Relaxed structures from a DFT study of these cases:
- a 2-atom Cu cluster on fluorinated α-Al2O3(0001), with 15.3 bridging F per nm²
- a single Cu adatom on fluorinated α-Al2O3(0001), with 15.3 bridging F per nm²
- a 3-atom Cu cluster on fluorinated α-Al2O3(0001), with 15.3 bridging F per nm²
- a 4-atom Cu cluster on fluorinated α-Al2O3(0001), with 15.3 bridging F per nm²
- a 5-atom Cu cluster on fluorinated α-Al2O3(0001), with 15.3 bridging F per nm²
- a 6-atom Cu cluster on fluorinated α-Al2O3(0001), with 15.3 bridging F per nm²

They can include metastable forms and reference structures, such as a clean host or a free molecule. Learned potentials proposed many of the starting structures, and made any amorphous part.

A clean slab (Al42F42O42), relaxed in r2SCAN+rVV10 with the first 28 atoms held:
126
Lattice="12.5758 0 0 -6.2879 10.891 0 0 0 24.8" pbc="T T F"
F 10.911 0.639 2
F 1.388 1.123 2
F 3.873 1.349 2
F 6.419 2.195 2
F 9.472 2.679 2
F -0.618 2.905 2
F 1.928 3.751 2
F 4.981 4.235 2
F 7.466 4.461 2
F -2.563 5.307 2
F 0.489 5.791 2
F 2.975 6.017 2
F 5.521 6.863 2
F -4.002 7.347 2
F -1.516 7.573 2
F 1.03 8.419 2
F 4.082 8.903 2
F 6.568 9.129 2
F -3.462 9.975 2
F -0.409 10.459 2
F 2.077 10.684 2
Al 5.391 1.037 2.824
Al 0.899 2.593 2.824
Al 8.984 4.149 2.824
Al 4.492 5.705 2.824
Al 0.001 7.261 2.824
Al -4.491 8.817 2.824
Al 3.594 10.373 2.824
Al 2.696 0.519 3.152
Al 10.78 2.075 3.152
Al 6.289 3.631 3.152
Al 1.797 5.186 3.152
Al -2.694 6.742 3.152
Al 5.39 8.298 3.152
Al 0.899 9.854 3.152
O 4.28 0.076 4.065
O 6.778 0.556 4.065
O 9.605 0.924 4.065
O -0.211 1.632 4.065
O 2.287 2.112 4.065
O 5.113 2.48 4.065
O 7.873 3.188 4.065
O 10.371 3.668 4.065
O 0.622 4.036 4.065
O 3.382 4.744 4.065
O 5.88 5.224 4.065
O 8.706 5.591 4.065
O -1.11 6.3 4.065
O 1.389 6.78 4.065
O 4.215 7.147 4.065
O 6.975 7.856 4.065
O -3.103 8.336 4.065
O -0.276 8.703 4.065
O 2.483 9.411 4.065
O 4.982 9.891 4.065
O -4.768 10.259 4.065
Al 0.001 0 4.88
Al 8.085 1.556 4.88
Al 3.594 3.112 4.88
Al -0.897 4.668 4.88
Al 7.187 6.224 4.88
Al 2.696 7.779 4.88
Al -1.796 9.335 4.88
Al 5.391 1.037 5.425
Al 0.899 2.593 5.425
Al 8.984 4.149 5.425
Al 4.492 5.705 5.425
Al 0.001 7.261 5.425
Al -4.491 8.817 5.425
Al 3.594 10.373 5.425
O 8.362 0.113 6.241
O 11.189 0.483 6.241
O 1.113 0.961 6.241
O 3.87 1.669 6.241
O 6.697 2.038 6.241
O 9.197 2.517 6.241
O -0.621 3.224 6.241
O 2.206 3.594 6.241
O 4.706 4.073 6.241
O 7.463 4.78 6.241
O -2.286 5.15 6.241
O 0.214 5.629 6.241
O 2.972 6.336 6.241
O 5.799 6.706 6.241
O 8.299 7.185 6.241
O -1.519 7.892 6.241
O 1.307 8.262 6.241
O 3.807 8.74 6.241
O 6.565 9.448 6.241
O -3.184 9.818 6.241
O -0.684 10.296 6.241
Al 2.696 0.519 7.162
Al 10.78 2.075 7.162
Al 6.289 3.631 7.162
Al 1.797 5.186 7.162
Al -2.694 6.742 7.162
Al 5.39 8.298 7.162
Al 0.899 9.854 7.162
Al 0.001 0 7.476
Al 8.085 1.556 7.476
Al 3.594 3.112 7.476
Al -0.897 4.668 7.476
Al 7.187 6.224 7.476
Al 2.696 7.779 7.476
Al -1.796 9.335 7.476
F 7.057 0.401 8.31
F 9.6 1.242 8.31
F -0.485 1.469 8.31
F 2.565 1.957 8.31
F 5.108 2.798 8.31
F 7.6 3.025 8.31
F -1.926 3.513 8.31
F 0.617 4.354 8.31
F 3.108 4.58 8.31
F 6.158 5.069 8.31
F 8.702 5.91 8.31
F -1.383 6.136 8.31
F 1.667 6.625 8.31
F 4.21 7.466 8.31
F 6.701 7.692 8.31
F -2.825 8.18 8.31
F -0.281 9.022 8.31
F 2.21 9.248 8.31
F 5.26 9.736 8.31
F -4.772 10.578 8.31
F -2.282 10.804 8.31

A slab (Al42CuF42O42, net moment 1 μB), relaxed in r2SCAN+rVV10 with the first 28 atoms held:
127
Lattice="12.5758 0 0 -6.2879 10.891 0 0 0 24.8" pbc="T T F"
F 10.911 0.64 2
F 1.388 1.123 2
F 3.873 1.349 2
F 6.419 2.195 2
F 9.472 2.679 2
F -0.618 2.905 2
F 1.928 3.751 2
F 4.981 4.235 2
F 7.466 4.461 2
F -2.564 5.307 2
F 0.489 5.791 2
F 2.975 6.017 2
F 5.521 6.863 2
F -4.002 7.347 2
F -1.516 7.573 2
F 1.03 8.419 2
F 4.082 8.903 2
F 6.568 9.129 2
F -3.462 9.975 2
F -0.409 10.458 2
F 2.077 10.684 2
Al 5.39 1.037 2.824
Al 0.899 2.593 2.824
Al 8.984 4.149 2.824
Al 4.492 5.705 2.824
Al 0.001 7.261 2.824
Al -4.49 8.817 2.824
Al 3.594 10.373 2.824
Al 2.696 0.519 3.153
Al 10.78 2.075 3.152
Al 6.289 3.63 3.152
Al 1.797 5.186 3.152
Al -2.694 6.742 3.152
Al 5.391 8.298 3.152
Al 0.899 9.854 3.152
O 4.28 0.076 4.066
O 6.778 0.556 4.066
O 9.605 0.924 4.065
O -0.211 1.632 4.066
O 2.287 2.112 4.066
O 5.113 2.479 4.066
O 7.873 3.188 4.065
O 10.371 3.668 4.066
O 0.622 4.036 4.065
O 3.381 4.744 4.066
O 5.88 5.224 4.066
O 8.707 5.591 4.066
O -1.11 6.3 4.066
O 1.389 6.78 4.065
O 4.215 7.148 4.066
O 6.975 7.856 4.066
O -3.103 8.336 4.065
O -0.276 8.703 4.066
O 2.483 9.412 4.066
O 4.982 9.892 4.066
O -4.768 10.259 4.066
Al 0.001 0 4.882
Al 8.086 1.556 4.881
Al 3.594 3.112 4.881
Al -0.897 4.668 4.881
Al 7.187 6.224 4.881
Al 2.695 7.78 4.88
Al -1.796 9.335 4.88
Al 5.39 1.038 5.426
Al 0.899 2.593 5.425
Al 8.983 4.149 5.426
Al 4.492 5.705 5.426
Al 0.001 7.261 5.425
Al -4.491 8.817 5.426
Al 3.595 10.373 5.425
O 8.362 0.113 6.24
O 11.189 0.483 6.241
O 1.113 0.961 6.241
O 3.87 1.669 6.242
O 6.698 2.038 6.242
O 9.197 2.517 6.241
O -0.621 3.225 6.241
O 2.206 3.594 6.24
O 4.706 4.073 6.241
O 7.463 4.781 6.241
O -2.285 5.15 6.242
O 0.214 5.629 6.241
O 2.971 6.337 6.242
O 5.799 6.706 6.241
O 8.298 7.185 6.241
O -1.519 7.892 6.242
O 1.308 8.262 6.241
O 3.808 8.74 6.241
O 6.565 9.448 6.241
O -3.184 9.818 6.241
O -0.684 10.296 6.242
Al 2.695 0.52 7.164
Al 10.78 2.074 7.163
Al 6.289 3.631 7.163
Al 1.797 5.184 7.16
Al -2.695 6.742 7.162
Al 5.392 8.298 7.164
Al 0.901 9.856 7.157
Al 0.001 0.001 7.477
Al 8.085 1.556 7.478
Al 3.594 3.112 7.478
Al -0.897 4.666 7.477
Al 7.187 6.223 7.477
Al 2.699 7.781 7.475
Al -1.8 9.336 7.475
F 7.055 0.399 8.308
F 9.6 1.241 8.31
F -0.485 1.47 8.31
F 2.564 1.958 8.31
F 5.109 2.798 8.31
F 7.6 3.025 8.31
F -1.927 3.513 8.31
F 0.618 4.356 8.311
F 3.108 4.582 8.309
F 6.158 5.069 8.31
F 8.703 5.909 8.309
F -1.382 6.137 8.31
F 1.664 6.627 8.309
F 4.211 7.465 8.31
F 6.702 7.692 8.31
F -2.828 8.181 8.308
F -0.282 9.017 8.309
F 2.211 9.25 8.308
F 5.26 9.736 8.31
F -4.772 10.578 8.31
F -2.28 10.805 8.309
Cu 0.078 7.618 10.745

A slab (Al42CuF42O42, net moment 1 μB), relaxed in r2SCAN+rVV10 with the first 28 atoms held:
127
Lattice="12.5758 0 0 -6.2879 10.891 0 0 0 24.8" pbc="T T F"
F 10.911 0.64 2
F 1.388 1.123 2
F 3.873 1.349 2
F 6.419 2.195 2
F 9.472 2.679 2
F -0.618 2.905 2
F 1.928 3.751 2
F 4.981 4.235 2
F 7.466 4.461 2
F -2.564 5.307 2
F 0.489 5.791 2
F 2.975 6.017 2
F 5.521 6.863 2
F -4.002 7.347 2
F -1.516 7.573 2
F 1.03 8.419 2
F 4.082 8.903 2
F 6.568 9.129 2
F -3.462 9.975 2
F -0.409 10.458 2
F 2.077 10.684 2
Al 5.39 1.037 2.824
Al 0.899 2.593 2.824
Al 8.984 4.149 2.824
Al 4.492 5.705 2.824
Al 0.001 7.261 2.824
Al -4.49 8.817 2.824
Al 3.594 10.373 2.824
Al 6.289 3.63 3.15
Al 5.39 8.298 3.15
Al 2.696 0.519 3.15
Al 10.78 2.075 3.15
Al 1.797 5.186 3.15
Al -2.694 6.742 3.15
Al 0.899 9.854 3.15
O 4.28 0.076 4.065
O 6.778 0.557 4.064
O 9.604 0.924 4.064
O -0.211 1.632 4.065
O 2.287 2.113 4.065
O 5.113 2.479 4.064
O 7.874 3.188 4.065
O 10.371 3.668 4.064
O 0.622 4.035 4.065
O 3.382 4.744 4.064
O 5.88 5.224 4.065
O 8.706 5.591 4.065
O -1.109 6.299 4.065
O 1.388 6.78 4.065
O 4.215 7.147 4.065
O 6.975 7.855 4.065
O -3.103 8.336 4.065
O -0.277 8.703 4.065
O 2.484 9.411 4.065
O 4.982 9.892 4.065
O -4.768 10.259 4.065
Al 0.001 0 4.88
Al 8.085 1.556 4.881
Al 3.594 3.112 4.88
Al -0.898 4.668 4.881
Al 7.187 6.224 4.88
Al 2.695 7.779 4.881
Al -1.796 9.335 4.88
Al 5.391 1.038 5.424
Al 0.899 2.594 5.425
Al 8.983 4.149 5.424
Al 4.492 5.705 5.424
Al 0.001 7.261 5.425
Al -4.491 8.817 5.424
Al 3.594 10.373 5.424
O 8.362 0.113 6.241
O 11.188 0.482 6.241
O 1.112 0.961 6.241
O 3.871 1.669 6.241
O 6.697 2.038 6.241
O 9.197 2.517 6.241
O -0.621 3.225 6.241
O 2.206 3.594 6.241
O 4.705 4.073 6.241
O 7.464 4.78 6.241
O -2.286 5.149 6.241
O 0.214 5.629 6.241
O 2.972 6.337 6.241
O 5.799 6.706 6.241
O 8.298 7.185 6.241
O -1.519 7.893 6.241
O 1.308 8.261 6.241
O 3.807 8.741 6.241
O 6.565 9.448 6.241
O -3.184 9.817 6.241
O -0.684 10.297 6.241
Al 2.697 0.52 7.161
Al 10.78 2.075 7.164
Al 6.288 3.63 7.163
Al 1.797 5.187 7.164
Al -2.694 6.741 7.161
Al 5.389 8.298 7.161
Al 0.9 9.854 7.164
Al -0.001 0.001 7.474
Al 8.085 1.556 7.476
Al 3.594 3.112 7.476
Al -0.897 4.668 7.476
Al 7.187 6.221 7.475
Al 2.696 7.779 7.476
Al -1.794 9.337 7.474
F 7.056 0.401 8.31
F 9.6 1.242 8.31
F -0.485 1.47 8.31
F 2.564 1.956 8.309
F 5.109 2.797 8.309
F 7.6 3.025 8.309
F -1.927 3.513 8.31
F 0.618 4.354 8.31
F 3.108 4.581 8.31
F 6.157 5.069 8.31
F 8.702 5.911 8.31
F -1.383 6.138 8.309
F 1.666 6.625 8.31
F 4.212 7.465 8.309
F 6.703 7.693 8.309
F -2.826 8.181 8.309
F -0.28 9.021 8.309
F 2.211 9.249 8.31
F 5.26 9.736 8.31
F -4.772 10.576 8.309
F -2.282 10.804 8.31
Cu -4.482 8.82 10.78

A clean slab (Al42F42O42), relaxed in PBEsol with the first 28 atoms held:
126
Lattice="12.5758 0 0 -6.2879 10.891 0 0 0 24.8" pbc="T T F"
F 10.911 0.639 2
F 1.388 1.123 2
F 3.873 1.349 2
F 6.419 2.195 2
F 9.472 2.679 2
F -0.618 2.905 2
F 1.928 3.751 2
F 4.981 4.235 2
F 7.466 4.461 2
F -2.563 5.307 2
F 0.489 5.791 2
F 2.975 6.017 2
F 5.521 6.863 2
F -4.002 7.347 2
F -1.516 7.573 2
F 1.03 8.419 2
F 4.082 8.903 2
F 6.568 9.129 2
F -3.462 9.975 2
F -0.409 10.459 2
F 2.077 10.684 2
Al 5.391 1.037 2.824
Al 0.899 2.593 2.824
Al 8.984 4.149 2.824
Al 4.492 5.705 2.824
Al 0.001 7.261 2.824
Al -4.491 8.817 2.824
Al 3.594 10.373 2.824
Al 2.696 0.519 3.168
Al 10.78 2.075 3.168
Al 6.289 3.631 3.168
Al 1.797 5.186 3.168
Al -2.694 6.742 3.168
Al 5.39 8.298 3.168
Al 0.899 9.854 3.168
O 4.28 0.077 4.079
O 6.777 0.556 4.079
O 9.605 0.923 4.079
O -0.211 1.633 4.079
O 2.285 2.112 4.079
O 5.114 2.479 4.079
O 7.874 3.189 4.079
O 10.37 3.668 4.079
O 0.623 4.035 4.079
O 3.382 4.745 4.079
O 5.879 5.224 4.079
O 8.707 5.59 4.079
O -1.109 6.301 4.079
O 1.387 6.78 4.079
O 4.216 7.146 4.079
O 6.975 7.857 4.079
O -3.104 8.335 4.079
O -0.276 8.702 4.079
O 2.484 9.412 4.079
O 4.98 9.891 4.079
O -4.767 10.258 4.079
Al 0.001 0 4.903
Al 8.085 1.556 4.903
Al 3.594 3.112 4.903
Al -0.897 4.668 4.903
Al 7.187 6.224 4.903
Al 2.696 7.779 4.903
Al -1.796 9.335 4.903
Al 5.391 1.037 5.439
Al 0.899 2.593 5.439
Al 8.984 4.149 5.439
Al 4.492 5.705 5.439
Al 0.001 7.261 5.439
Al -4.491 8.817 5.439
Al 3.594 10.373 5.439
O 8.36 0.113 6.265
O 11.19 0.483 6.265
O 1.113 0.96 6.265
O 3.869 1.669 6.265
O 6.698 2.039 6.265
O 9.197 2.516 6.265
O -0.623 3.225 6.265
O 2.207 3.595 6.265
O 4.706 4.071 6.265
O 7.462 4.781 6.265
O -2.285 5.151 6.265
O 0.215 5.627 6.265
O 2.971 6.337 6.265
O 5.8 6.707 6.265
O 8.299 7.183 6.265
O -1.521 7.892 6.265
O 1.309 8.263 6.265
O 3.808 8.739 6.265
O 6.564 9.448 6.265
O -3.183 9.819 6.265
O -0.684 10.295 6.265
Al 2.696 0.519 7.191
Al 10.78 2.075 7.191
Al 6.289 3.631 7.191
Al 1.797 5.186 7.191
Al -2.694 6.742 7.191
Al 5.39 8.298 7.191
Al 0.899 9.854 7.191
Al 0.001 0 7.506
Al 8.085 1.556 7.506
Al 3.594 3.112 7.506
Al -0.897 4.668 7.506
Al 7.187 6.224 7.506
Al 2.696 7.779 7.506
Al -1.796 9.335 7.506
F 7.054 0.4 8.351
F 9.602 1.241 8.351
F -0.484 1.471 8.351
F 2.563 1.956 8.351
F 5.11 2.797 8.351
F 7.6 3.027 8.351
F -1.929 3.512 8.351
F 0.619 4.353 8.351
F 3.109 4.583 8.351
F 6.156 5.068 8.351
F 8.703 5.908 8.351
F -1.383 6.139 8.351
F 1.664 6.624 8.351
F 4.212 7.464 8.351
F 6.702 7.694 8.351
F -2.827 8.18 8.351
F -0.279 9.02 8.351
F 2.21 9.25 8.351
F 5.258 9.736 8.351
F -4.771 10.576 8.351
F -2.281 10.806 8.351

A slab (Al42CuF42O42, net moment 1 μB), relaxed in PBEsol with the first 28 atoms held:
127
Lattice="12.5758 0 0 -6.2879 10.891 0 0 0 24.8" pbc="T T F"
F 10.911 0.64 2
F 1.388 1.123 2
F 3.873 1.349 2
F 6.419 2.195 2
F 9.472 2.679 2
F -0.618 2.905 2
F 1.928 3.751 2
F 4.981 4.235 2
F 7.466 4.461 2
F -2.564 5.307 2
F 0.489 5.791 2
F 2.975 6.017 2
F 5.521 6.863 2
F -4.002 7.347 2
F -1.516 7.573 2
F 1.03 8.419 2
F 4.082 8.903 2
F 6.568 9.129 2
F -3.462 9.975 2
F -0.409 10.458 2
F 2.077 10.684 2
Al 5.39 1.037 2.824
Al 0.899 2.593 2.824
Al 8.984 4.149 2.824
Al 4.492 5.705 2.824
Al 0.001 7.261 2.824
Al -4.49 8.817 2.824
Al 3.594 10.373 2.824
Al 2.696 0.519 3.169
Al 10.78 2.075 3.168
Al 6.289 3.63 3.168
Al 1.797 5.186 3.168
Al -2.694 6.742 3.168
Al 5.391 8.298 3.168
Al 0.899 9.854 3.169
O 4.28 0.077 4.08
O 6.777 0.556 4.08
O 9.605 0.923 4.08
O -0.211 1.633 4.08
O 2.286 2.112 4.08
O 5.114 2.479 4.08
O 7.873 3.189 4.08
O 10.37 3.668 4.079
O 0.623 4.035 4.079
O 3.382 4.745 4.079
O 5.879 5.223 4.08
O 8.707 5.591 4.08
O -1.109 6.301 4.08
O 1.388 6.779 4.079
O 4.216 7.147 4.08
O 6.975 7.857 4.08
O -3.104 8.335 4.08
O -0.275 8.702 4.08
O 2.484 9.412 4.08
O 4.981 9.891 4.08
O -4.767 10.258 4.08
Al 0.001 0 4.904
Al 8.085 1.556 4.904
Al 3.594 3.112 4.904
Al -0.897 4.668 4.904
Al 7.187 6.224 4.904
Al 2.696 7.779 4.904
Al -1.796 9.335 4.904
Al 5.391 1.037 5.439
Al 0.899 2.593 5.439
Al 8.983 4.149 5.439
Al 4.492 5.705 5.439
Al 0.001 7.261 5.439
Al -4.491 8.817 5.44
Al 3.594 10.373 5.439
O 8.361 0.113 6.265
O 11.189 0.483 6.265
O 1.113 0.96 6.266
O 3.869 1.669 6.264
O 6.698 2.039 6.265
O 9.197 2.516 6.265
O -0.622 3.225 6.265
O 2.207 3.595 6.265
O 4.706 4.072 6.265
O 7.462 4.781 6.265
O -2.284 5.15 6.264
O 0.215 5.627 6.265
O 2.971 6.337 6.265
O 5.8 6.707 6.265
O 8.299 7.183 6.265
O -1.521 7.892 6.266
O 1.308 8.262 6.265
O 3.807 8.739 6.264
O 6.564 9.448 6.265
O -3.183 9.819 6.265
O -0.684 10.295 6.265
Al 2.697 0.52 7.19
Al 10.78 2.075 7.19
Al 6.289 3.63 7.191
Al 1.798 5.186 7.191
Al -2.694 6.741 7.19
Al 5.389 8.298 7.19
Al 0.899 9.854 7.191
Al 0 0 7.507
Al 8.085 1.556 7.507
Al 3.594 3.112 7.507
Al -0.897 4.668 7.507
Al 7.188 6.222 7.507
Al 2.695 7.779 7.507
Al -1.795 9.336 7.507
F 7.054 0.4 8.35
F 5.11 2.796 8.35
F -1.929 3.512 8.35
F -1.383 6.138 8.35
F 4.212 7.464 8.35
F 2.211 9.251 8.35
F 9.602 1.241 8.35
F -0.485 1.471 8.35
F 2.563 1.956 8.35
F 7.6 3.027 8.35
F 0.619 4.352 8.35
F 3.109 4.583 8.35
F 6.156 5.067 8.35
F 8.704 5.908 8.35
F 1.664 6.624 8.35
F 6.702 7.695 8.352
F -2.827 8.18 8.352
F -0.279 9.02 8.35
F 5.257 9.735 8.35
F -4.771 10.575 8.352
F -2.281 10.807 8.35
Cu -4.483 8.819 11.286

A clean slab (Al42F42O42), relaxed in rev-vdW-DF2 with the first 28 atoms held:
126
Lattice="12.5758 0 0 -6.2879 10.891 0 0 0 24.8" pbc="T T F"
F 10.911 0.639 2
F 1.388 1.123 2
F 3.873 1.349 2
F 6.419 2.195 2
F 9.472 2.679 2
F -0.618 2.905 2
F 1.928 3.751 2
F 4.981 4.235 2
F 7.466 4.461 2
F -2.563 5.307 2
F 0.489 5.791 2
F 2.975 6.017 2
F 5.521 6.863 2
F -4.002 7.347 2
F -1.516 7.573 2
F 1.03 8.419 2
F 4.082 8.903 2
F 6.568 9.129 2
F -3.462 9.975 2
F -0.409 10.459 2
F 2.077 10.684 2
Al 5.391 1.037 2.824
Al 0.899 2.593 2.824
Al 8.984 4.149 2.824
Al 4.492 5.705 2.824
Al 0.001 7.261 2.824
Al -4.491 8.817 2.824
Al 3.594 10.373 2.824
Al 2.696 0.519 3.176
Al 10.78 2.075 3.176
Al 6.289 3.631 3.176
Al 1.797 5.186 3.176
Al -2.694 6.742 3.176
Al 5.39 8.298 3.176
Al 0.899 9.854 3.176
O 4.279 0.076 4.09
O 6.778 0.556 4.09
O 9.605 0.924 4.09
O -0.212 1.632 4.09
O 2.287 2.112 4.09
O 5.114 2.48 4.09
O 7.873 3.188 4.09
O 10.371 3.667 4.09
O 0.622 4.036 4.09
O 3.381 4.744 4.09
O 5.88 5.223 4.09
O 8.707 5.592 4.09
O -1.11 6.3 4.09
O 1.388 6.779 4.09
O 4.215 7.148 4.09
O 6.974 7.856 4.09
O -3.103 8.335 4.09
O -0.276 8.703 4.09
O 2.483 9.412 4.09
O 4.982 9.891 4.09
O -4.767 10.259 4.09
Al 0.001 0 4.917
Al 8.085 1.556 4.917
Al 3.594 3.112 4.917
Al -0.897 4.668 4.917
Al 7.187 6.224 4.917
Al 2.696 7.779 4.917
Al -1.796 9.335 4.917
Al 5.391 1.037 5.457
Al 0.899 2.593 5.457
Al 8.984 4.149 5.457
Al 4.492 5.705 5.457
Al 0.001 7.261 5.457
Al -4.491 8.817 5.457
Al 3.594 10.373 5.457
O 8.359 0.112 6.286
O 11.189 0.485 6.286
O 1.115 0.96 6.286
O 3.868 1.668 6.286
O 6.698 2.041 6.286
O 9.199 2.515 6.286
O -0.623 3.224 6.286
O 2.206 3.597 6.286
O 4.708 4.071 6.286
O 7.461 4.779 6.286
O -2.285 5.152 6.286
O 0.216 5.627 6.286
O 2.97 6.335 6.286
O 5.799 6.708 6.286
O 8.301 7.183 6.286
O -1.522 7.891 6.286
O 1.308 8.264 6.286
O 3.809 8.739 6.286
O 6.563 9.447 6.286
O -3.183 9.82 6.286
O -0.682 10.295 6.286
Al 2.696 0.519 7.215
Al 10.78 2.075 7.215
Al 6.289 3.631 7.215
Al 1.797 5.186 7.215
Al -2.694 6.742 7.215
Al 5.39 8.298 7.215
Al 0.899 9.854 7.215
Al 0.001 0 7.536
Al 8.085 1.556 7.536
Al 3.594 3.112 7.536
Al -0.897 4.668 7.536
Al 7.187 6.224 7.536
Al 2.696 7.779 7.536
Al -1.796 9.335 7.536
F 7.042 0.405 8.379
F 9.604 1.228 8.379
F -0.474 1.479 8.379
F 2.55 1.961 8.379
F 5.112 2.784 8.379
F 7.61 3.035 8.379
F -1.941 3.517 8.379
F 0.621 4.34 8.379
F 3.119 4.591 8.379
F 6.144 5.073 8.379
F 8.705 5.895 8.379
F -1.372 6.147 8.379
F 1.652 6.629 8.379
F 4.214 7.451 8.379
F 6.712 7.703 8.379
F -2.839 8.185 8.379
F -0.277 9.007 8.379
F 2.221 9.258 8.379
F 5.245 9.741 8.379
F -4.769 10.563 8.379
F -2.271 10.814 8.379

A slab (Al42CuF42O42, net moment 1 μB), relaxed in rev-vdW-DF2 with the first 28 atoms held:
127
Lattice="12.5758 0 0 -6.2879 10.891 0 0 0 24.8" pbc="T T F"
F 10.911 0.64 2
F 1.388 1.123 2
F 3.873 1.349 2
F 6.419 2.195 2
F 9.472 2.679 2
F -0.618 2.905 2
F 1.928 3.751 2
F 4.981 4.235 2
F 7.466 4.461 2
F -2.564 5.307 2
F 0.489 5.791 2
F 2.975 6.017 2
F 5.521 6.863 2
F -4.002 7.347 2
F -1.516 7.573 2
F 1.03 8.419 2
F 4.082 8.903 2
F 6.568 9.129 2
F -3.462 9.975 2
F -0.409 10.458 2
F 2.077 10.684 2
Al 5.39 1.037 2.824
Al 0.899 2.593 2.824
Al 8.984 4.149 2.824
Al 4.492 5.705 2.824
Al 0.001 7.261 2.824
Al -4.49 8.817 2.824
Al 3.594 10.373 2.824
Al 2.696 0.519 3.176
Al 10.78 2.075 3.176
Al 6.289 3.63 3.176
Al 1.797 5.186 3.176
Al -2.694 6.742 3.176
Al 5.39 8.298 3.176
Al 0.899 9.854 3.176
O 4.28 0.075 4.089
O 6.779 0.556 4.089
O 9.605 0.924 4.09
O -0.212 1.632 4.089
O 2.288 2.113 4.089
O 5.114 2.48 4.09
O 7.873 3.187 4.089
O 10.372 3.668 4.089
O 0.622 4.036 4.089
O 3.381 4.743 4.089
O 5.881 5.224 4.089
O 8.706 5.592 4.089
O -1.11 6.299 4.089
O 1.389 6.779 4.09
O 4.214 7.148 4.089
O 6.975 7.855 4.089
O -3.102 8.336 4.089
O -0.277 8.704 4.089
O 2.483 9.411 4.089
O 4.982 9.892 4.089
O -4.768 10.259 4.089
Al 0.001 0 4.918
Al 8.085 1.556 4.919
Al 3.595 3.112 4.919
Al -0.897 4.668 4.919
Al 7.187 6.223 4.918
Al 2.695 7.779 4.919
Al -1.796 9.335 4.919
Al 5.391 1.037 5.456
Al 0.899 2.593 5.457
Al 8.983 4.149 5.456
Al 4.492 5.705 5.456
Al 0.001 7.261 5.456
Al -4.491 8.817 5.456
Al 3.594 10.372 5.456
O 8.361 0.112 6.287
O 11.188 0.483 6.287
O 1.114 0.96 6.287
O 3.869 1.668 6.287
O 6.697 2.039 6.287
O 9.198 2.516 6.287
O -0.621 3.224 6.287
O 2.206 3.596 6.287
O 4.706 4.073 6.287
O 7.463 4.779 6.287
O -2.285 5.151 6.287
O 0.215 5.629 6.287
O 2.971 6.336 6.287
O 5.799 6.707 6.287
O 8.299 7.184 6.288
O -1.52 7.892 6.288
O 1.307 8.262 6.288
O 3.809 8.739 6.286
O 6.564 9.447 6.287
O -3.184 9.818 6.288
O -0.682 10.295 6.287
Al 2.697 0.519 7.214
Al 10.78 2.075 7.215
Al 6.288 3.63 7.215
Al 1.798 5.187 7.216
Al -2.694 6.741 7.214
Al 5.39 8.299 7.214
Al 0.9 9.854 7.216
Al -0.001 0.001 7.537
Al 8.086 1.556 7.537
Al 3.594 3.112 7.537
Al -0.897 4.668 7.538
Al 7.187 6.222 7.537
Al 2.696 7.779 7.537
Al -1.794 9.336 7.537
F 7.04 0.405 8.378
F 9.605 1.227 8.378
F -0.473 1.481 8.379
F 2.549 1.96 8.378
F 5.112 2.782 8.378
F 7.611 3.036 8.378
F -1.943 3.517 8.378
F 0.622 4.339 8.379
F 3.12 4.592 8.379
F 6.142 5.072 8.379
F 8.706 5.897 8.38
F -1.371 6.149 8.377
F 1.65 6.63 8.378
F 4.216 7.447 8.377
F 6.716 7.705 8.377
F -2.842 8.185 8.377
F -0.276 9.004 8.378
F 2.22 9.259 8.38
F 5.247 9.739 8.381
F -4.768 10.559 8.377
F -2.273 10.814 8.381
Cu -4.483 8.819 11.203
